Relaxed structures from a DFT study of an O vacancy holding one H in amorphous In-Ga-Zn oxide (In:Ga:Zn = 1:3:2)

They can include metastable forms and reference structures, such as a clean host or a free molecule. Learned potentials proposed many of the starting structures, and made any amorphous part.

A periodic cell (Ga36HIn12O95Zn24, charge +1), relaxed in r2SCAN:
168
Lattice="12.7676 0 0 0 12.7676 0 0 0 12.7676" pbc="T T T"
Ga 2.454 5.849 0.05
O 8.827 6.167 0.199
O 11.372 0.341 0.368
O 3.52 4.361 0.371
Ga 7.22 7.074 0.373
Ga 9.011 3.958 0.496
In 12.421 4.337 0.613
O 5.784 6.025 0.76
O 4.433 8.952 0.815
H 7.304 9.934 0.769
Zn 9.488 0.319 0.999
O 0.497 8.491 1.029
Ga 8.852 10.285 1.045
O 6.765 0.588 1.106
Ga 11.734 9.491 1.134
O 9.995 8.838 1.205
Ga 2.411 9.131 1.228
Ga 12.582 1.381 1.25
O 9.009 2.162 1.328
O 11.566 6.341 1.28
O 6.306 3.526 1.496
O 2.543 7.244 1.464
Ga 5.525 12.136 1.624
O 1.229 5.183 1.724
Zn 2.506 12.345 1.675
Zn 4.42 7.002 1.895
Zn 5.995 9.295 1.891
Ga 7.279 2.096 1.986
O 2.53 2.527 2.127
O 11.902 2.894 2.108
Ga 0.528 6.918 2.065
In 9.598 6.744 2.169
O 7.541 7.69 2.155
O 9.367 4.556 2.301
O 0.81 0.358 2.394
O 2.267 10.524 2.392
O 9.084 11.524 2.423
Ga 2.65 4.273 2.578
O 4.16 0.023 2.663
Zn 6.058 4.949 2.688
O 11.855 10.248 2.801
O 6.043 10.929 2.895
O 4.148 5.291 3.077
Ga 10.52 3.424 3.227
O 5.219 8.161 3.334
Zn 1.977 1.57 3.719
In 0.756 11.32 3.653
O 7.098 1.972 3.823
O 0.217 7.563 3.807
Zn 10.409 11.355 3.827
Zn 7.622 11.035 3.94
Zn 11.343 8.584 3.955
O 9.926 7.235 4.135
Ga 6.883 7.641 4.066
O 10.12 1.906 4.245
O 1.832 4.675 4.253
O 6.803 5.778 4.301
Ga 4.116 12.015 4.373
O 11.394 4.437 4.56
O 7.769 9.175 4.626
O 2.286 12.531 4.671
Zn 5.401 1.847 4.765
Zn 3.351 5.845 4.755
O 2.912 7.7 4.789
O 11.93 12.209 4.757
Ga 8.471 1.388 4.863
Ga 4.391 8.742 4.9
O 3.565 2.363 5.013
Ga 0.362 4.019 5.043
O 8.674 12.266 5.016
O 0.664 2.167 5.187
Ga 1.227 8.174 5.239
O 10.673 9.883 5.227
O 3.803 10.402 5.245
Zn 10.071 5.713 5.404
O 5.51 12.745 5.382
O 0.986 10.032 5.484
In 11.599 1.256 5.658
O 5.718 7.889 5.849
O 8.71 4.371 5.907
Ga 6.96 4.845 5.918
In 9.168 8.773 6.088
O 5.793 3.373 6.228
Zn 2.347 1.167 6.387
Ga 3.873 3.482 6.491
Ga 2.366 11.02 6.519
O 3.426 5.278 6.62
In 11.946 10.968 6.57
O 8.408 1.606 6.704
O 0.448 4.63 6.827
O 9.842 7.037 6.883
O 1.004 7.411 6.899
Ga 8.789 12.228 6.901
O 3.4 12.436 7.081
O 10.598 12.599 7.182
O 0.828 12.193 7.326
Ga 5.247 12.37 7.273
O 11.268 2.375 7.376
Zn 9.34 3.312 7.412
Ga 1.803 5.812 7.367
O 6.524 5.711 7.547
O 8.873 10.318 7.531
Zn 6.757 2.109 7.625
Ga 5.829 7.425 7.587
O 2.871 2.584 7.729
O 7.173 12.186 7.746
O 5.293 10.515 7.877
Ga 12.115 3.855 8.04
O 2.388 9.881 8.041
O 11.839 9.614 8.092
O 5.351 1.154 8.386
Zn 0.773 8.763 8.353
Ga 7.107 10.395 8.388
O 10.447 4.633 8.452
O 7.04 8.478 8.545
O 4.316 7.642 8.605
Ga 4.029 9.489 8.744
Zn 10.871 0.938 8.848
O 7.65 3.329 8.936
In 10.075 6.679 8.883
Zn 10.27 10.042 9.081
Ga 1.221 12.306 9.116
O 1.9 5.77 9.174
Ga 6.915 5.014 9.269
In 3.792 1.836 9.509
O 12.623 3.735 9.792
Zn 3.796 6.065 9.782
O 2.889 12.686 9.788
O 12.694 0.813 9.913
O 8.186 6.188 9.879
O 10.201 11.893 9.922
O 9.609 8.47 9.957
O 9.995 2.162 10.107
Ga 7.846 8.023 10.173
O 0.793 8.134 10.217
O 7.454 10.6 10.244
O 5.367 4.937 10.251
Zn 10.746 3.964 10.397
Ga 0.575 6.284 10.38
O 11.451 6.256 10.439
O 0.626 11.113 10.373
Ga 8.244 2.437 10.512
O 4.389 9.912 10.532
Ga 0.647 2.366 10.691
O 2.408 2.718 10.723
O 7.588 0.746 10.836
Ga 8.559 11.958 10.807
Ga 0.651 9.527 11.354
In 11.735 12.093 11.386
O 3.335 6.765 11.501
In 3.297 11.556 11.477
O 4.856 2.191 11.646
Zn 6.125 10.131 11.607
O 6.878 8.246 11.731
Zn 3.928 8.477 11.76
O 7.752 3.615 11.871
Zn 6.067 0.776 12.022
O 0.843 5.494 11.986
Zn 10.631 6.376 12.171
O 2.261 9.833 12.24
O 11.902 10.16 12.214
In 5.56 4.185 12.303
O 10.601 4.236 12.305
O 9.154 11.585 12.506
O 5.255 11.678 12.53
O 0.521 2.458 12.593
O 2.582 0.267 12.71
In 2.907 2.342 12.765

A periodic cell (Ga36HIn12O95Zn24, charge +1), relaxed in HSE06:
168
Lattice="12.7676 0 0 0 12.7676 0 0 0 12.7676" pbc="T T T"
Ga 2.445 5.847 0.042
O 8.833 6.181 0.202
O 11.385 0.353 0.351
O 3.514 4.362 0.356
Ga 7.223 7.074 0.371
Ga 9.021 3.945 0.496
In 12.422 4.337 0.607
H 7.334 9.913 0.735
O 5.78 6.036 0.751
O 4.419 8.951 0.832
Zn 9.509 0.32 1.004
O 0.494 8.49 1.03
Ga 8.867 10.288 1.036
O 6.735 0.613 1.119
Ga 11.743 9.497 1.147
Ga 12.59 1.387 1.24
O 10.01 8.847 1.216
Ga 2.398 9.133 1.229
O 9.001 2.157 1.328
O 11.57 6.338 1.276
O 6.33 3.549 1.493
O 2.531 7.244 1.453
Ga 5.536 12.127 1.629
O 1.226 5.184 1.71
Zn 2.506 12.355 1.689
Zn 4.407 7.007 1.895
Zn 5.993 9.274 1.897
Ga 7.275 2.108 1.99
O 2.544 2.527 2.115
O 11.897 2.896 2.09
Ga 0.526 6.917 2.06
In 9.602 6.739 2.157
O 7.535 7.683 2.155
O 9.38 4.553 2.289
O 0.805 0.364 2.391
O 2.237 10.526 2.385
O 9.111 11.517 2.416
Ga 2.643 4.273 2.56
Zn 6.046 4.964 2.687
O 4.169 12.744 2.678
O 11.872 10.25 2.811
O 6.102 10.915 2.857
O 4.133 5.291 3.067
Ga 10.529 3.428 3.222
O 5.218 8.153 3.349
Zn 1.963 1.589 3.716
In 0.76 11.329 3.66
O 7.099 1.976 3.825
O 0.23 7.569 3.802
Zn 10.429 11.35 3.826
Zn 7.655 11.009 3.931
Zn 11.347 8.578 3.956
O 9.94 7.223 4.11
Ga 6.881 7.639 4.075
O 10.116 1.918 4.249
O 1.815 4.663 4.23
O 6.791 5.782 4.316
Ga 4.091 12.027 4.402
O 11.391 4.436 4.556
O 7.791 9.152 4.638
Zn 3.317 5.842 4.742
O 2.274 12.55 4.668
Zn 5.401 1.85 4.776
O 2.913 7.701 4.808
O 11.939 12.216 4.766
Ga 8.469 1.388 4.861
Ga 4.389 8.742 4.908
O 3.56 2.363 5.02
Ga 0.354 4.022 5.043
O 8.673 12.271 5.01
O 0.64 2.174 5.176
Ga 1.229 8.18 5.239
O 10.683 9.883 5.23
O 3.793 10.399 5.244
Zn 10.062 5.72 5.4
O 5.492 12.752 5.392
O 0.991 10.036 5.486
In 11.589 1.261 5.649
O 8.696 4.39 5.927
Ga 6.948 4.849 5.93
O 5.721 7.912 5.86
In 9.186 8.784 6.097
O 5.781 3.378 6.237
Zn 2.357 1.153 6.381
Ga 3.862 3.478 6.493
Ga 2.363 10.999 6.543
O 3.394 5.262 6.608
In 11.95 10.98 6.567
O 8.397 1.608 6.697
O 0.443 4.626 6.827
O 9.851 7.055 6.884
O 0.996 7.411 6.892
Ga 8.789 12.229 6.89
O 3.401 12.417 7.077
O 10.594 12.599 7.175
O 0.836 12.172 7.343
Ga 5.247 12.361 7.277
O 11.268 2.371 7.365
Zn 9.338 3.311 7.411
Ga 1.787 5.814 7.368
O 8.871 10.32 7.524
Zn 6.746 2.109 7.633
O 6.505 5.716 7.554
Ga 5.835 7.437 7.592
O 2.883 2.561 7.729
O 7.175 12.179 7.73
O 5.296 10.517 7.897
Ga 12.112 3.845 8.034
O 11.837 9.63 8.075
O 2.396 9.862 8.052
O 5.349 1.135 8.398
O 10.456 4.635 8.441
Zn 0.762 8.764 8.355
Ga 7.113 10.4 8.39
O 4.329 7.649 8.613
O 7.04 8.486 8.552
Zn 10.878 0.938 8.847
Ga 4.036 9.488 8.76
O 7.629 3.332 8.943
In 10.07 6.668 8.874
Zn 10.27 10.041 9.074
Ga 1.213 12.291 9.133
O 1.886 5.784 9.172
Ga 6.904 5.018 9.272
In 3.778 1.797 9.499
O 12.623 3.706 9.779
Zn 3.794 6.077 9.788
O 2.884 12.655 9.803
O 12.697 0.803 9.922
O 8.187 6.186 9.859
O 9.609 8.458 9.936
O 10.203 11.895 9.931
O 9.979 2.176 10.082
Ga 7.853 8.014 10.167
O 0.763 8.144 10.226
O 7.466 10.617 10.237
O 5.375 4.958 10.274
Zn 10.758 3.961 10.392
O 11.448 6.248 10.425
Ga 0.571 6.298 10.384
O 0.59 11.105 10.371
Ga 8.238 2.444 10.511
O 4.391 9.909 10.546
Ga 0.649 2.356 10.692
O 2.413 2.675 10.718
O 7.594 0.755 10.845
Ga 8.564 11.97 10.81
Ga 0.649 9.536 11.363
In 11.726 12.085 11.388
O 3.307 6.779 11.497
In 3.319 11.553 11.497
Zn 6.141 10.135 11.591
O 4.861 2.206 11.656
O 6.89 8.241 11.724
Zn 3.926 8.477 11.78
O 7.762 3.617 11.874
Zn 6.071 0.788 12.031
O 0.834 5.494 11.981
Zn 10.636 6.368 12.168
O 2.258 9.845 12.242
O 11.914 10.175 12.237
In 5.561 4.189 12.309
O 10.607 4.235 12.305
O 9.159 11.594 12.505
O 5.268 11.675 12.534
O 0.528 2.462 12.589
O 2.624 0.268 12.721
In 2.922 2.341 12.756

A periodic cell (Ga36HIn12O95Zn24, charge -1), relaxed in r2SCAN:
168
Lattice="12.7676 0 0 0 12.7676 0 0 0 12.7676" pbc="T T T"
O 2.404 0.356 0.007
In 2.898 2.382 0.004
O 8.849 6.076 0.188
O 3.511 4.412 0.332
O 11.459 0.251 0.404
Ga 7.25 6.997 0.43
Ga 9.035 3.954 0.472
In 12.444 4.291 0.618
O 5.751 6.012 0.76
O 4.291 8.712 0.797
O 4.471 11.403 0.821
Zn 9.562 0.26 0.983
O 6.594 0.646 0.969
O 0.451 8.489 0.966
Ga 2.372 9.095 1.077
Ga 11.683 9.493 1.073
H 7.173 9.846 1.125
Ga 8.722 10.236 1.11
O 9.021 2.095 1.242
O 11.551 6.346 1.228
O 9.945 8.838 1.234
Ga 12.716 1.301 1.252
O 2.443 7.153 1.415
O 6.397 3.572 1.485
Zn 2.642 12.178 1.655
Ga 7.301 2.073 1.882
O 1.061 5.117 1.888
Zn 4.382 7.043 1.929
Zn 5.356 9.841 1.862
Ga 5.394 12.515 1.929
Ga 0.534 6.91 2.005
O 2.507 2.608 2.112
O 11.931 2.784 2.093
In 9.657 6.659 2.199
O 7.657 7.385 2.224
O 9.447 4.473 2.299
O 0.944 0.315 2.447
O 2.303 10.38 2.437
O 9.029 11.53 2.449
Ga 2.596 4.345 2.587
Zn 6.065 4.999 2.654
O 11.855 10.268 2.737
O 4.078 0.413 3.028
O 4.137 5.34 3.057
Ga 10.594 3.348 3.226
O 5.83 11.217 3.236
O 5.266 8.334 3.274
In 0.799 11.27 3.639
Zn 2.196 1.484 3.679
O 7.087 1.835 3.728
O 0.262 7.573 3.761
Zn 10.418 11.351 3.792
Ga 6.9 7.671 3.95
Zn 11.401 8.596 3.892
Zn 7.602 11.019 3.946
O 10.129 1.857 4.25
O 10.028 7.2 4.161
O 1.902 4.671 4.335
O 6.727 5.8 4.319
O 7.831 9.164 4.545
Ga 4.255 11.974 4.499
O 11.447 4.359 4.579
Zn 5.378 1.825 4.7
O 11.948 12.181 4.732
Ga 8.46 1.351 4.834
Zn 3.425 5.833 4.794
O 2.968 7.689 4.769
O 2.32 12.369 4.822
Ga 4.434 8.745 4.899
O 3.564 2.368 5.048
O 8.684 12.242 5.021
Ga 0.427 3.956 5.054
O 0.73 2.107 5.205
Ga 1.268 8.147 5.206
O 10.695 9.872 5.165
Zn 10.123 5.664 5.409
O 3.905 10.381 5.401
O 0.985 9.986 5.471
O 5.534 0.055 5.566
In 11.645 1.219 5.652
O 5.78 7.92 5.829
O 8.715 4.353 5.873
Ga 6.968 4.85 5.9
In 9.226 8.713 6.004
O 5.816 3.358 6.207
Zn 2.349 1.171 6.4
Ga 3.907 3.471 6.518
In 11.953 10.925 6.541
Ga 2.36 11.079 6.483
O 8.398 1.599 6.676
O 3.474 5.272 6.662
O 0.485 4.59 6.838
O 9.817 6.987 6.879
O 1.039 7.383 6.869
Ga 8.806 12.215 6.893
O 3.382 12.463 7.221
O 10.613 12.571 7.183
O 0.789 12.186 7.309
O 11.274 2.36 7.354
Zn 9.343 3.297 7.395
Ga 1.823 5.793 7.371
Ga 5.24 12.396 7.398
O 6.531 5.694 7.535
O 8.902 10.263 7.452
Zn 6.749 2.112 7.602
Ga 5.834 7.407 7.555
O 2.92 2.575 7.761
O 7.221 12.153 7.783
Ga 12.118 3.837 8.033
O 11.765 9.482 7.983
O 2.354 9.897 8.013
O 5.296 10.58 8.085
Zn 0.755 8.76 8.32
Ga 7.176 10.329 8.308
O 10.459 4.636 8.423
O 5.417 1.155 8.511
O 4.289 7.629 8.512
O 7.034 8.442 8.536
Zn 10.881 0.917 8.84
Ga 3.957 9.458 8.772
O 7.671 3.325 8.917
In 10.052 6.688 8.887
Zn 10.297 10.025 9.075
Ga 1.211 12.257 9.1
O 1.902 5.764 9.182
Ga 6.935 5.012 9.266
In 3.77 1.777 9.554
Zn 3.809 6.085 9.745
O 12.639 3.72 9.781
O 12.68 0.798 9.918
O 8.187 6.204 9.865
O 10.182 11.864 9.928
O 2.784 12.68 9.896
O 9.58 8.477 9.97
O 10.02 2.178 10.061
O 5.382 4.948 10.234
O 0.771 8.129 10.189
Ga 7.804 8.056 10.216
O 7.494 10.532 10.186
O 0.403 11.007 10.155
Zn 10.766 3.971 10.381
O 11.45 6.232 10.431
Ga 0.575 6.289 10.387
Ga 8.271 2.426 10.501
O 4.347 9.804 10.548
Ga 0.655 2.339 10.684
O 2.403 2.749 10.718
Zn 5.737 11.207 10.663
Ga 8.56 11.903 10.845
O 7.681 0.746 10.887
Ga 0.645 9.556 11.299
O 3.463 6.906 11.429
In 11.744 12.072 11.362
O 4.856 2.222 11.671
Zn 4.744 8.296 11.734
In 3.395 11.648 11.66
Zn 5.906 0.597 11.777
O 7.781 3.625 11.835
O 6.788 8.061 11.751
O 0.901 5.542 12.014
O 11.836 10.121 12.142
Zn 10.641 6.352 12.169
In 5.579 4.177 12.291
O 10.643 4.197 12.294
O 2.103 10.074 12.272
O 0.501 2.454 12.574
O 9.098 11.508 12.555
Ga 2.576 5.947 12.681

A periodic cell (Ga36HIn12O95Zn24, charge -1), relaxed in HSE06:
168
Lattice="12.7676 0 0 0 12.7676 0 0 0 12.7676" pbc="T T T"
O 2.426 0.366 0.008
O 8.855 6.076 0.192
O 3.505 4.417 0.324
O 11.469 0.264 0.39
Ga 7.258 6.995 0.434
Ga 9.044 3.949 0.47
In 12.448 4.291 0.611
O 5.758 6.016 0.766
O 4.282 8.716 0.806
O 4.478 11.402 0.83
Zn 9.575 0.265 0.983
O 6.577 0.657 0.99
O 0.455 8.488 0.968
Ga 2.369 9.102 1.078
Ga 11.697 9.497 1.083
H 7.198 9.832 1.107
Ga 8.743 10.237 1.104
Ga 12.723 1.307 1.246
O 9.011 2.095 1.241
O 11.555 6.346 1.231
O 9.965 8.846 1.233
O 2.44 7.158 1.411
O 6.405 3.581 1.483
Zn 2.646 12.186 1.657
Ga 7.297 2.081 1.885
O 1.071 5.123 1.858
Zn 4.376 7.046 1.927
Zn 5.348 9.841 1.871
Ga 5.396 12.503 1.944
Ga 0.537 6.911 2.004
O 2.521 2.608 2.097
O 11.93 2.788 2.079
In 9.664 6.647 2.194
O 7.675 7.386 2.222
O 9.459 4.47 2.292
O 0.941 0.32 2.445
O 2.284 10.39 2.43
O 9.043 11.518 2.449
Ga 2.593 4.342 2.568
Zn 6.048 4.998 2.658
O 11.873 10.269 2.745
O 4.075 0.394 3.035
O 4.124 5.338 3.052
Ga 10.604 3.351 3.223
O 5.843 11.213 3.24
O 5.274 8.326 3.282
In 0.804 11.282 3.643
Zn 2.2 1.493 3.671
O 7.09 1.845 3.731
O 0.276 7.577 3.759
Zn 10.434 11.341 3.79
Ga 6.911 7.666 3.942
Zn 11.408 8.589 3.895
Zn 7.617 11 3.939
O 10.04 7.192 4.144
O 10.128 1.867 4.253
O 1.881 4.658 4.308
O 6.723 5.803 4.325
Ga 4.244 11.976 4.512
O 11.447 4.356 4.577
O 7.841 9.145 4.56
Zn 5.381 1.824 4.714
O 11.953 12.186 4.739
Ga 8.461 1.35 4.831
Zn 3.382 5.83 4.781
O 2.972 7.694 4.782
O 2.316 12.367 4.828
Ga 4.443 8.741 4.903
O 8.68 12.246 5.016
O 3.56 2.363 5.052
Ga 0.422 3.95 5.058
O 0.712 2.107 5.203
Ga 1.274 8.156 5.207
O 10.706 9.87 5.169
Zn 10.122 5.671 5.411
O 3.903 10.376 5.391
O 0.989 9.99 5.468
O 5.523 0.057 5.569
In 11.636 1.223 5.644
O 5.782 7.93 5.841
O 8.704 4.377 5.896
Ga 6.958 4.858 5.907
In 9.243 8.721 6.007
O 5.804 3.367 6.209
Zn 2.355 1.154 6.394
Ga 3.895 3.466 6.517
In 11.958 10.938 6.536
Ga 2.361 11.068 6.49
O 3.439 5.255 6.648
O 8.388 1.604 6.667
O 0.477 4.584 6.84
O 9.837 7.009 6.883
O 1.032 7.381 6.86
Ga 8.806 12.209 6.88
O 3.389 12.446 7.216
O 10.607 12.57 7.178
O 11.271 2.355 7.345
O 0.796 12.175 7.319
Zn 9.339 3.296 7.395
Ga 1.805 5.793 7.373
O 8.899 10.26 7.445
Ga 5.242 12.388 7.396
O 6.513 5.695 7.541
Zn 6.741 2.115 7.605
Ga 5.837 7.413 7.561
O 2.931 2.553 7.758
O 7.221 12.143 7.759
Ga 12.113 3.826 8.03
O 11.774 9.514 7.978
O 2.363 9.879 8.005
O 5.301 10.586 8.112
Zn 0.749 8.763 8.315
Ga 7.185 10.33 8.312
O 10.465 4.636 8.419
O 5.412 1.143 8.509
O 4.298 7.632 8.52
O 7.029 8.447 8.546
Zn 10.882 0.916 8.841
Ga 3.958 9.455 8.781
O 7.647 3.324 8.926
In 10.045 6.674 8.882
Zn 10.295 10.021 9.069
Ga 1.196 12.252 9.111
O 1.886 5.778 9.18
Ga 6.922 5.01 9.268
In 3.758 1.74 9.539
O 12.634 3.69 9.771
Zn 3.801 6.095 9.755
O 8.184 6.198 9.846
O 12.676 0.79 9.929
O 10.182 11.863 9.941
O 2.774 12.661 9.895
O 9.997 2.185 10.041
O 9.573 8.465 9.951
Ga 7.805 8.039 10.212
O 0.757 8.143 10.194
O 7.496 10.555 10.179
O 0.391 11.01 10.165
O 5.388 4.966 10.254
Zn 10.773 3.958 10.38
O 11.448 6.234 10.42
Ga 0.569 6.309 10.39
Ga 8.257 2.427 10.504
O 4.34 9.801 10.552
Zn 5.725 11.215 10.621
Ga 0.658 2.328 10.687
O 2.409 2.712 10.711
O 7.674 0.747 10.894
Ga 8.56 11.911 10.851
Ga 0.652 9.568 11.305
O 3.457 6.906 11.439
In 11.736 12.066 11.365
O 4.857 2.245 11.687
O 6.798 8.048 11.749
Zn 4.74 8.3 11.743
In 3.405 11.656 11.672
Zn 5.899 0.617 11.8
O 7.789 3.626 11.84
O 0.893 5.549 12.007
Zn 10.651 6.346 12.171
O 11.855 10.136 12.161
In 5.577 4.185 12.3
O 10.651 4.199 12.295
O 2.11 10.082 12.272
O 0.506 2.459 12.572
O 9.104 11.516 12.556
Ga 2.563 5.949 12.684
In 2.913 2.385 12.762

A periodic cell (Ga36HIn12O95Zn24, charge +1), relaxed in r2SCAN:
168
Lattice="12.7676 0 0 0 12.7676 0 0 0 12.7676" pbc="T T T"
Ga 2.47 5.76 0.096
O 11.465 0.407 0.181
O 8.654 6.041 0.25
O 3.622 4.276 0.314
Ga 7.184 7.117 0.443
Ga 8.854 4.081 0.461
In 12.391 4.366 0.636
O 10.375 7.994 0.656
O 5.691 6.124 0.76
Zn 9.704 0.576 0.881
O 4.425 9.017 0.879
O 0.498 8.325 1.034
Ga 11.66 9.234 1.028
O 6.201 0.998 1.064
O 8.924 2.261 1.129
H 8.901 9.482 1.126
Ga 12.633 1.383 1.192
Ga 2.327 9.056 1.264
O 6.691 3.799 1.377
Ga 8.536 10.927 1.388
Ga 5.53 12.149 1.487
O 1.432 5.063 1.645
O 2.571 7.216 1.595
Zn 2.516 12.24 1.703
Ga 7.281 2.162 1.918
O 11.768 5.951 1.895
Zn 5.986 9.277 1.922
Zn 4.423 7.016 1.989
O 2.687 2.39 2.125
O 11.919 2.841 2.095
In 9.744 6.598 2.15
Ga 0.629 6.794 2.206
O 7.482 7.822 2.162
O 0.784 0.292 2.321
O 6.775 11.004 2.3
O 9.35 4.518 2.375
O 2.092 10.446 2.393
O 9.372 12.163 2.426
Ga 2.757 4.146 2.572
Zn 6.143 5.05 2.654
O 11.638 10.085 2.683
O 4.216 12.302 2.718
O 4.226 5.191 3.112
Ga 10.593 3.474 3.233
O 5.204 8.236 3.401
In 0.593 11.235 3.574
Zn 1.909 1.498 3.661
O 7.125 1.89 3.748
O 0.249 7.567 3.899
Zn 11.329 8.527 3.949
Zn 10.301 11.364 3.867
O 9.799 7.286 4.12
Ga 6.922 7.717 4.056
O 10.162 1.927 4.228
O 1.868 4.572 4.218
O 6.823 5.861 4.303
Zn 7.092 11.213 4.364
Ga 3.948 11.991 4.549
O 11.415 4.417 4.642
O 2.139 12.487 4.573
Zn 5.462 1.749 4.693
O 7.659 9.335 4.657
Ga 8.531 1.334 4.775
Zn 3.37 5.734 4.766
O 11.903 12.179 4.766
O 2.914 7.576 4.908
O 3.644 2.188 5
Ga 4.366 8.643 5.001
O 8.664 12.214 5.037
Ga 0.391 4.002 5.066
O 0.685 2.135 5.18
O 10.685 9.877 5.222
O 5.692 12.453 5.199
Ga 1.238 8.14 5.323
O 3.705 10.282 5.251
Zn 10.046 5.742 5.374
O 0.941 9.997 5.522
In 11.601 1.256 5.639
O 8.706 4.389 5.868
Ga 6.96 4.872 5.89
O 5.766 7.904 5.911
In 9.127 8.819 6.038
O 5.818 3.361 6.136
Zn 2.23 1.117 6.378
Ga 3.901 3.362 6.459
Ga 2.333 10.943 6.532
O 8.44 1.578 6.634
O 3.437 5.162 6.63
In 11.948 10.963 6.576
O 3.522 12.389 6.701
O 0.495 4.598 6.848
O 9.83 7.093 6.847
Ga 8.823 12.261 6.917
O 1.025 7.38 6.986
Ga 5.306 12.313 7.238
O 10.63 12.6 7.226
O 0.931 12.217 7.309
O 11.282 2.375 7.361
Zn 9.357 3.327 7.35
Ga 1.851 5.766 7.411
Zn 6.791 2.132 7.537
O 6.552 5.699 7.545
Ga 5.85 7.398 7.634
O 8.906 10.317 7.552
O 2.846 2.5 7.69
O 7.181 12.153 7.706
O 5.301 10.504 7.904
Ga 12.106 3.865 8.04
O 2.395 9.899 8.088
O 5.318 1.182 8.168
O 11.907 9.747 8.206
O 10.446 4.647 8.408
Zn 0.774 8.748 8.392
Ga 7.138 10.375 8.394
O 4.298 7.62 8.593
O 7.032 8.472 8.606
O 7.685 3.351 8.82
In 10.069 6.684 8.831
Ga 4.04 9.457 8.762
Zn 10.895 0.985 8.864
Zn 10.258 10.048 9.128
Ga 1.294 12.303 9.112
O 1.913 5.737 9.22
Ga 6.956 5.013 9.271
In 3.846 1.828 9.47
O 3.018 12.623 9.675
O 12.604 3.732 9.795
Zn 3.785 6.084 9.833
O 12.741 0.786 9.87
O 8.211 6.208 9.887
O 9.643 8.447 9.987
O 10.19 11.875 10.041
O 10.032 2.211 10.111
O 5.392 5.006 10.225
Ga 7.873 8.038 10.225
O 0.789 8.107 10.232
O 7.507 10.608 10.223
Ga 8.257 2.464 10.41
O 11.424 6.236 10.402
Ga 0.553 6.257 10.402
O 0.825 11.121 10.447
Zn 10.748 4.053 10.454
O 4.383 9.849 10.548
O 7.508 0.796 10.568
Ga 0.634 2.372 10.688
O 2.401 2.625 10.678
Ga 8.51 12.037 10.829
In 11.864 12.049 11.319
Ga 0.688 9.479 11.387
In 3.283 11.509 11.439
O 4.872 2.22 11.451
Zn 6.14 10.146 11.535
O 3.329 6.747 11.576
O 7.713 3.68 11.677
O 6.938 8.329 11.803
Zn 6.1 0.815 11.883
Zn 3.956 8.448 11.858
O 0.834 5.491 12.007
Zn 10.431 6.64 12.039
In 5.607 4.223 12.237
O 11.934 10.139 12.21
O 10.547 4.402 12.343
O 2.281 9.776 12.281
O 5.316 11.685 12.419
O 0.578 2.487 12.586
O 8.545 12.015 12.646
O 2.687 0.206 12.743
In 2.971 2.288 12.706
